Relaxed structures from a DFT study of CHCC adsorbed on Al/Sc-terminated Al3Sc(111)

They can include metastable forms and reference structures, such as a clean host or a free molecule. Learned potentials proposed many of the starting structures, and made any amorphous part.

A slab (Al48C3HSc16), relaxed in rev-vdW-DF2 with the first 32 atoms held:
68
Lattice="11.5808 0 0 -5.7904 10.0292 0 0 0 22.5" pbc="T T F"
Sc 0 0 6
Al 2.895 0 6
Sc 5.79 0 6
Al 8.686 0 6
Al -1.448 2.507 6
Al 1.448 2.507 6
Al 4.343 2.507 6
Al 7.238 2.507 6
Sc -2.895 5.015 6
Al 0 5.015 6
Sc 2.895 5.015 6
Al 5.79 5.015 6
Al -4.343 7.522 6
Al -1.448 7.522 6
Al 1.448 7.522 6
Al 4.343 7.522 6
Al 1.448 0.836 8.364
Al 4.343 0.836 8.364
Al 7.238 0.836 8.364
Al 10.133 0.836 8.364
Sc 0 3.343 8.364
Al 2.895 3.343 8.364
Sc 5.79 3.343 8.364
Al 8.686 3.343 8.364
Al -1.448 5.85 8.364
Al 1.448 5.85 8.364
Al 4.343 5.85 8.364
Al 7.238 5.85 8.364
Sc -2.895 8.358 8.364
Al 0 8.358 8.364
Sc 2.895 8.358 8.364
Al 5.79 8.358 8.364
Al 0.01 1.696 10.741
Al 5.776 1.684 10.741
Sc 8.686 1.681 10.747
Al -1.428 4.171 10.737
Al 4.33 4.178 10.721
Sc 0.006 6.691 10.709
Sc 5.784 6.71 10.746
Al -4.331 9.198 10.727
Sc 2.902 1.668 10.765
Al 1.401 4.157 10.764
Al 7.175 4.156 10.85
Al -2.905 6.716 10.796
Al 2.891 6.731 10.754
Al -1.477 9.168 10.761
Al 1.479 9.19 10.753
Al 4.314 9.19 10.759
Sc 2.874 5.018 13.026
Sc -5.771 10.019 13.037
Sc -0.001 10.017 13.032
Sc -2.825 4.984 13.084
Al -1.316 2.508 13.159
Al 4.409 2.55 13.237
Al 0.053 4.991 13.219
Al 5.646 5.08 13.195
Al -1.402 7.55 13.187
Al 4.29 7.569 13.197
Al 2.897 10.002 13.229
Al 7.226 2.401 13.323
Al 1.464 2.505 13.288
Al 1.475 7.546 13.254
Al -2.901 9.959 13.28
Al 7.223 7.536 13.417
C 7.082 5.861 14.502
C 8.059 3.486 14.855
C 7.514 4.721 14.96
H 8.529 2.961 15.692

A slab (Al48C3HSc16), relaxed in rev-vdW-DF2 with the first 32 atoms held:
68
Lattice="11.5808 0 0 -5.7904 10.0292 0 0 0 22.5" pbc="T T F"
Sc 0 0 6
Al 2.895 0 6
Sc 5.79 0 6
Al 8.686 0 6
Al -1.448 2.507 6
Al 1.448 2.507 6
Al 4.343 2.507 6
Al 7.238 2.507 6
Sc -2.895 5.015 6
Al 0 5.015 6
Sc 2.895 5.015 6
Al 5.79 5.015 6
Al -4.343 7.522 6
Al -1.448 7.522 6
Al 1.448 7.522 6
Al 4.343 7.522 6
Al 1.448 0.836 8.364
Al 4.343 0.836 8.364
Al 7.238 0.836 8.364
Al 10.133 0.836 8.364
Sc 0 3.343 8.364
Al 2.895 3.343 8.364
Sc 5.79 3.343 8.364
Al 8.686 3.343 8.364
Al -1.448 5.85 8.364
Al 1.448 5.85 8.364
Al 4.343 5.85 8.364
Al 7.238 5.85 8.364
Sc -2.895 8.358 8.364
Al 0 8.358 8.364
Sc 2.895 8.358 8.364
Al 5.79 8.358 8.364
Al -0.034 1.647 10.734
Al 5.8 1.68 10.72
Sc 8.656 1.661 10.698
Al 1.452 4.212 10.745
Sc -0.009 6.701 10.724
Sc 5.788 6.696 10.675
Al -1.453 9.189 10.723
Sc 2.906 1.682 10.752
Al -1.423 4.161 10.783
Al 4.367 4.167 10.823
Al 7.201 4.17 10.759
Al -2.901 6.734 10.762
Al 2.897 6.694 10.83
Al -4.319 9.192 10.816
Al 1.487 9.162 10.76
Al 4.325 9.183 10.81
Al 1.087 2.645 12.982
Sc 8.656 5.041 13.041
Sc 0.001 10.021 13.016
Sc 0.018 0.048 13.197
Al 4.482 2.526 13.238
Al 7.2 2.52 13.225
Al 9.98 2.539 13.214
Sc 2.878 4.93 13.233
Al -0.074 5.066 13.245
Al 5.812 5.056 13.159
Al 7.223 7.52 13.191
Al -2.859 9.957 13.243
Al 2.872 9.995 13.249
Al 1.463 7.538 13.265
Al 4.32 7.519 13.259
Al -1.483 7.554 13.253
C 1.619 1.17 14.346
C 2.365 2.134 14.813
C 3.259 3.152 14.816
H 3.713 3.524 15.743

A slab (Al48C3HSc16), relaxed in rev-vdW-DF2 with the first 32 atoms held:
68
Lattice="11.5808 0 0 -5.7904 10.0292 0 0 0 22.5" pbc="T T F"
Sc 0 0 6
Al 2.895 0 6
Sc 5.79 0 6
Al 8.686 0 6
Al -1.448 2.507 6
Al 1.448 2.507 6
Al 4.343 2.507 6
Al 7.238 2.507 6
Sc -2.895 5.015 6
Al 0 5.015 6
Sc 2.895 5.015 6
Al 5.79 5.015 6
Al -4.343 7.522 6
Al -1.448 7.522 6
Al 1.448 7.522 6
Al 4.343 7.522 6
Al 1.448 0.836 8.364
Al 4.343 0.836 8.364
Al 7.238 0.836 8.364
Al 10.133 0.836 8.364
Sc 0 3.343 8.364
Al 2.895 3.343 8.364
Sc 5.79 3.343 8.364
Al 8.686 3.343 8.364
Al -1.448 5.85 8.364
Al 1.448 5.85 8.364
Al 4.343 5.85 8.364
Al 7.238 5.85 8.364
Sc -2.895 8.358 8.364
Al 0 8.358 8.364
Sc 2.895 8.358 8.364
Al 5.79 8.358 8.364
Al -0.006 1.688 10.743
Sc 2.886 1.695 10.716
Sc 8.677 1.656 10.726
Al 1.444 4.17 10.724
Al 4.368 4.172 10.736
Al 7.223 4.158 10.733
Al -1.477 9.214 10.731
Al 5.788 1.722 10.756
Al -1.404 4.139 10.768
Al -2.903 6.731 10.77
Sc -0.032 6.67 10.813
Al 2.886 6.712 10.762
Sc 5.804 6.689 10.772
Al -4.305 9.197 10.753
Al 1.462 9.163 10.769
Al 4.316 9.163 10.773
Sc 5.797 0.042 13.033
Sc 11.578 0 13.039
Sc 2.903 5.012 13.029
Sc 8.703 4.949 13.056
Al 2.883 0.066 13.22
Al 10.137 2.43 13.19
Al 1.411 2.532 13.209
Al 4.349 2.52 13.24
Al 7.194 2.489 13.237
Al 5.744 4.912 13.152
Al -1.451 7.739 13.193
Al 0.086 4.971 13.292
Al 1.454 7.548 13.275
Al 4.317 7.536 13.293
Al 2.888 9.998 13.299
Al 7.184 7.591 13.352
C -2.912 6.846 14.411
C -1.24 4.921 14.857
C -2.084 5.975 14.915
H -0.971 4.307 15.72

A slab (Al48C3HSc16), relaxed in rev-vdW-DF2 with the first 32 atoms held:
68
Lattice="11.5808 0 0 -5.7904 10.0292 0 0 0 22.5" pbc="T T F"
Sc 0 0 6
Al 2.895 0 6
Sc 5.79 0 6
Al 8.686 0 6
Al -1.448 2.507 6
Al 1.448 2.507 6
Al 4.343 2.507 6
Al 7.238 2.507 6
Sc -2.895 5.015 6
Al 0 5.015 6
Sc 2.895 5.015 6
Al 5.79 5.015 6
Al -4.343 7.522 6
Al -1.448 7.522 6
Al 1.448 7.522 6
Al 4.343 7.522 6
Al 1.448 0.836 8.364
Al 4.343 0.836 8.364
Al 7.238 0.836 8.364
Al 10.133 0.836 8.364
Sc 0 3.343 8.364
Al 2.895 3.343 8.364
Sc 5.79 3.343 8.364
Al 8.686 3.343 8.364
Al -1.448 5.85 8.364
Al 1.448 5.85 8.364
Al 4.343 5.85 8.364
Al 7.238 5.85 8.364
Sc -2.895 8.358 8.364
Al 0 8.358 8.364
Sc 2.895 8.358 8.364
Al 5.79 8.358 8.364
Al -0.003 1.686 10.743
Sc 2.896 1.656 10.723
Sc 8.687 1.697 10.716
Al -1.451 4.169 10.724
Al 4.347 4.161 10.728
Al 7.2 4.172 10.742
Al 1.463 9.218 10.725
Al 5.783 1.721 10.756
Al 1.395 4.136 10.769
Al -2.895 6.713 10.765
Sc 0.022 6.67 10.815
Al 2.897 6.73 10.767
Sc 5.771 6.688 10.768
Al -4.327 9.164 10.769
Al -1.476 9.164 10.775
Al 4.296 9.195 10.757
Sc 5.782 0.041 13.039
Sc 8.673 5.013 13.032
Sc 5.789 10.028 13.04
Sc 2.875 4.947 13.056
Al 5.828 4.913 13.149
Al 8.692 0.067 13.222
Al 1.447 2.418 13.199
Al -1.409 2.534 13.212
Al 4.387 2.495 13.222
Al 7.231 2.517 13.25
Al 1.452 7.73 13.171
Al -0.095 4.976 13.299
Al -4.321 7.542 13.287
Al -1.46 7.54 13.278
Al -2.902 9.995 13.291
Al 4.395 7.585 13.37
C 2.896 6.849 14.415
C 1.239 4.909 14.862
C 2.076 5.968 14.917
H 0.971 4.297 15.726

A slab (Al48C3HSc16), relaxed in rev-vdW-DF2 with the first 32 atoms held:
68
Lattice="11.5808 0 0 -5.7904 10.0292 0 0 0 22.5" pbc="T T F"
Sc 0 0 6
Al 2.895 0 6
Sc 5.79 0 6
Al 8.686 0 6
Al -1.448 2.507 6
Al 1.448 2.507 6
Al 4.343 2.507 6
Al 7.238 2.507 6
Sc -2.895 5.015 6
Al 0 5.015 6
Sc 2.895 5.015 6
Al 5.79 5.015 6
Al -4.343 7.522 6
Al -1.448 7.522 6
Al 1.448 7.522 6
Al 4.343 7.522 6
Al 1.448 0.836 8.364
Al 4.343 0.836 8.364
Al 7.238 0.836 8.364
Al 10.133 0.836 8.364
Sc 0 3.343 8.364
Al 2.895 3.343 8.364
Sc 5.79 3.343 8.364
Al 8.686 3.343 8.364
Al -1.448 5.85 8.364
Al 1.448 5.85 8.364
Al 4.343 5.85 8.364
Al 7.238 5.85 8.364
Sc -2.895 8.358 8.364
Al 0 8.358 8.364
Sc 2.895 8.358 8.364
Al 5.79 8.358 8.364
Sc 2.902 1.664 10.713
Sc 8.689 1.68 10.73
Sc 0.006 6.692 10.745
Al 2.879 6.702 10.74
Sc 5.798 6.664 10.686
Al 1.45 9.192 10.75
Al 0.011 1.692 10.786
Al 5.785 1.714 10.759
Al -1.421 4.175 10.757
Al 1.422 4.151 10.785
Al 4.336 4.157 10.762
Al 7.212 4.155 10.76
Al -2.896 6.726 10.77
Al -4.354 9.198 10.789
Al -1.498 9.173 10.767
Al 4.286 9.185 10.815
Sc 5.71 0.04 13.034
Al 4.6 7.327 12.994
Al -1.407 2.615 13.132
Al 5.821 4.886 13.147
Sc -2.901 5.031 13.053
Al -0.035 4.987 13.193
Sc 2.874 5.102 13.164
Al -4.266 7.566 13.208
Al 1.309 7.62 13.241
Sc 5.683 10.007 13.22
Al 2.845 0.019 13.28
Al 8.51 0.18 13.257
Al 1.417 2.524 13.269
Al 4.299 2.538 13.273
Al 7.168 2.537 13.266
Al -1.491 7.563 13.295
C 3.057 7.103 14.298
C 3.527 8.251 14.728
C 3.923 9.549 14.796
H 9.782 0.05 15.754
